Relaxed structures: P21/m ZrTe3(001) on Fm-3m MgO(100)

3 cells of ZrTe3(001) on 8 of MgO(100), with [100] along [011]; the film is strained by +0.0% and −0.7% in the plane and +0.5% along its normal. The learned potential PET-MAD placed the film on the substrate, for up to three pairs of terminations. DFT then relaxed up to 6 Å on each side of the interface, with the rest of the substrate held and the rest of the film rigid, and the same atoms of each slab alone.

The interface (72 Mg, 72 O, 36 Te and 12 Zr atoms), relaxed in r2SCAN+rVV10:
192
Lattice="5.9181 0 0 0 11.8363 0 0 0 50.4" pbc="T T F"
Mg 2.956 0 6.786
Mg 5.915 0 6.786
O 1.477 1.479 6.77
O 4.436 1.479 6.77
Mg 2.956 2.959 6.786
Mg 5.915 2.959 6.786
O 1.477 4.438 6.77
O 4.436 4.438 6.77
Mg 2.956 5.918 6.786
Mg 5.915 5.918 6.786
O 1.477 7.397 6.77
O 4.436 7.397 6.77
Mg 2.956 8.877 6.786
Mg 5.915 8.877 6.786
O 1.477 10.357 6.77
O 4.436 10.357 6.77
O 2.956 0 8.893
O 5.915 0 8.893
Mg 1.477 1.479 8.874
Mg 4.436 1.479 8.874
O 2.956 2.959 8.893
O 5.915 2.959 8.893
Mg 1.477 4.439 8.874
Mg 4.436 4.439 8.874
O 2.956 5.918 8.893
O 5.915 5.918 8.893
Mg 1.477 7.397 8.874
Mg 4.436 7.397 8.874
O 2.956 8.877 8.893
O 5.915 8.877 8.893
Mg 1.477 10.357 8.874
Mg 4.436 10.357 8.874
Mg 2.957 0 10.969
Mg 5.916 0 10.969
O 1.478 1.479 10.986
O 4.437 1.479 10.986
Mg 2.957 2.959 10.969
Mg 5.916 2.959 10.969
O 1.478 4.438 10.986
O 4.437 4.438 10.986
Mg 2.957 5.918 10.969
Mg 5.916 5.918 10.969
O 1.478 7.397 10.986
O 4.437 7.397 10.986
Mg 2.957 8.877 10.969
Mg 5.916 8.877 10.969
O 1.478 10.356 10.986
O 4.437 10.356 10.986
O 0 0 13.069
O 2.959 0 13.069
Mg 1.48 1.48 13.069
Mg 4.439 1.48 13.069
O 0 2.959 13.069
O 2.959 2.959 13.069
Mg 1.48 4.439 13.069
Mg 4.439 4.439 13.069
O 0 5.918 13.069
O 2.959 5.918 13.069
Mg 1.48 7.398 13.069
Mg 4.439 7.398 13.069
O 0 8.877 13.069
O 2.959 8.877 13.069
Mg 1.48 10.357 13.069
Mg 4.439 10.357 13.069
Mg 0 0 15.161
Mg 2.959 0 15.161
O 1.48 1.48 15.161
O 4.439 1.48 15.161
Mg 0 2.959 15.161
Mg 2.959 2.959 15.161
O 1.48 4.439 15.161
O 4.439 4.439 15.161
Mg 0 5.918 15.161
Mg 2.959 5.918 15.161
O 1.48 7.398 15.161
O 4.439 7.398 15.161
Mg 0 8.877 15.161
Mg 2.959 8.877 15.161
O 1.48 10.357 15.161
O 4.439 10.357 15.161
O 0 0 17.254
O 2.959 0 17.254
Mg 1.48 1.48 17.254
Mg 4.439 1.48 17.254
O 0 2.959 17.254
O 2.959 2.959 17.254
Mg 1.48 4.439 17.254
Mg 4.439 4.439 17.254
O 0 5.918 17.254
O 2.959 5.918 17.254
Mg 1.48 7.398 17.254
Mg 4.439 7.398 17.254
O 0 8.877 17.254
O 2.959 8.877 17.254
Mg 1.48 10.357 17.254
Mg 4.439 10.357 17.254
O 1.48 10.357 19.349
O 4.439 10.357 19.349
Mg 0 0.001 19.351
Mg 2.959 0.001 19.351
O 1.48 1.481 19.352
O 4.439 1.481 19.352
Mg 0 2.96 19.354
Mg 2.959 2.96 19.354
O 1.48 4.439 19.354
O 4.439 4.439 19.354
Mg 0 5.917 19.354
Mg 2.959 5.917 19.354
O 1.48 7.396 19.352
O 4.439 7.396 19.352
Mg 0 8.876 19.351
Mg 2.959 8.876 19.351
O 0 0.001 21.442
O 2.96 0.001 21.442
O 0 8.876 21.442
O 2.96 8.876 21.442
Mg 1.48 10.357 21.446
Mg 4.439 10.357 21.447
Mg 1.48 1.481 21.454
Mg 4.439 1.481 21.454
O 0 2.959 21.453
O 2.96 2.959 21.453
Mg 1.48 4.439 21.462
Mg 4.439 4.439 21.461
O 0 5.918 21.453
O 2.96 5.918 21.453
Mg 1.48 7.396 21.454
Mg 4.439 7.396 21.454
Mg 0 0 23.526
Mg 2.96 0 23.526
Mg 0.001 2.959 23.548
Mg 2.959 2.959 23.548
Mg 0.001 5.918 23.548
Mg 2.959 5.918 23.548
Mg 0 8.877 23.526
Mg 2.96 8.877 23.526
O 1.48 1.47 23.564
O 4.439 1.471 23.571
O 1.48 4.439 23.575
O 4.439 4.439 23.581
O 1.48 7.407 23.564
O 4.439 7.406 23.57
O 1.48 10.357 23.55
O 4.439 10.357 23.556
Te 0.087 2.481 26.827
Te 2.871 2.479 26.826
Te 0.087 6.402 26.827
Te 2.871 6.4 26.826
Te 0.085 10.36 26.818
Te 2.874 10.358 26.816
Zr 1.48 0.494 28.544
Zr 1.48 8.388 28.544
Zr 1.48 4.441 28.561
Te 4.437 0.494 29.672
Te 4.437 4.44 29.68
Te 4.437 8.387 29.672
Te 1.481 2.461 30.746
Te 1.481 6.42 30.745
Te 1.481 10.359 30.742
Zr 4.438 2.467 31.874
Zr 4.438 6.413 31.874
Zr 4.438 10.358 31.874
Te 3.057 0.498 33.613
Te 5.855 0.493 33.555
Te 3.057 4.444 33.613
Te 5.855 4.438 33.555
Te 3.057 8.389 33.613
Te 5.855 8.384 33.555
Te 1.474 2.479 36.948
Te 1.474 6.425 36.948
Te 1.474 10.37 36.948
Te 4.609 2.446 37.022
Te 4.609 6.391 37.022
Te 4.609 10.336 37.022
Zr 0.104 0.484 38.702
Zr 0.104 4.43 38.702
Zr 0.104 8.375 38.702
Te 3.059 0.498 39.834
Te 3.059 4.443 39.834
Te 3.059 8.388 39.834
Te 0.111 2.46 40.897
Te 0.111 6.406 40.897
Te 0.111 10.351 40.897
Zr 3.066 2.467 42.042
Zr 3.066 6.413 42.042
Zr 3.066 10.358 42.042
Te 4.481 0.489 43.725
Te 4.481 4.434 43.725
Te 4.481 8.38 43.725
Te 1.683 0.499 43.754
Te 1.683 4.444 43.754
Te 1.683 8.39 43.754

The strained slab of P21/m ZrTe3(001) alone (36 Te and 12 Zr atoms), relaxed in r2SCAN+rVV10:
48
Lattice="5.9181 0 0 0 11.8363 0 0 0 30.24" pbc="T T F"
Te 0.094 2.467 6.647
Te 2.859 2.465 6.636
Te 0.094 6.413 6.647
Te 2.859 6.41 6.636
Te 0.094 10.358 6.647
Te 2.859 10.355 6.636
Zr 1.48 0.493 8.38
Zr 1.48 4.438 8.38
Zr 1.48 8.384 8.38
Te 4.436 0.494 9.503
Te 4.436 4.439 9.503
Te 4.436 8.384 9.503
Te 1.482 2.466 10.573
Te 1.482 6.411 10.573
Te 1.482 10.357 10.573
Zr 4.438 2.466 11.704
Zr 4.438 6.411 11.704
Zr 4.438 10.357 11.704
Te 3.057 0.497 13.442
Te 5.855 0.492 13.384
Te 3.057 4.443 13.442
Te 5.855 4.437 13.384
Te 3.057 8.388 13.442
Te 5.855 8.383 13.384
Te 1.474 2.478 16.778
Te 1.474 6.424 16.778
Te 1.474 10.369 16.778
Te 4.609 2.444 16.852
Te 4.609 6.39 16.852
Te 4.609 10.335 16.852
Zr 0.104 0.483 18.531
Zr 0.104 4.429 18.531
Zr 0.104 8.374 18.531
Te 3.058 0.496 19.663
Te 3.058 4.442 19.663
Te 3.058 8.387 19.663
Te 0.111 2.459 20.727
Te 0.111 6.404 20.727
Te 0.111 10.35 20.727
Zr 3.066 2.466 21.872
Zr 3.066 6.412 21.872
Zr 3.066 10.357 21.872
Te 1.683 0.498 23.584
Te 4.481 0.488 23.554
Te 1.683 4.443 23.584
Te 4.481 4.433 23.554
Te 1.683 8.388 23.584
Te 4.481 8.378 23.554
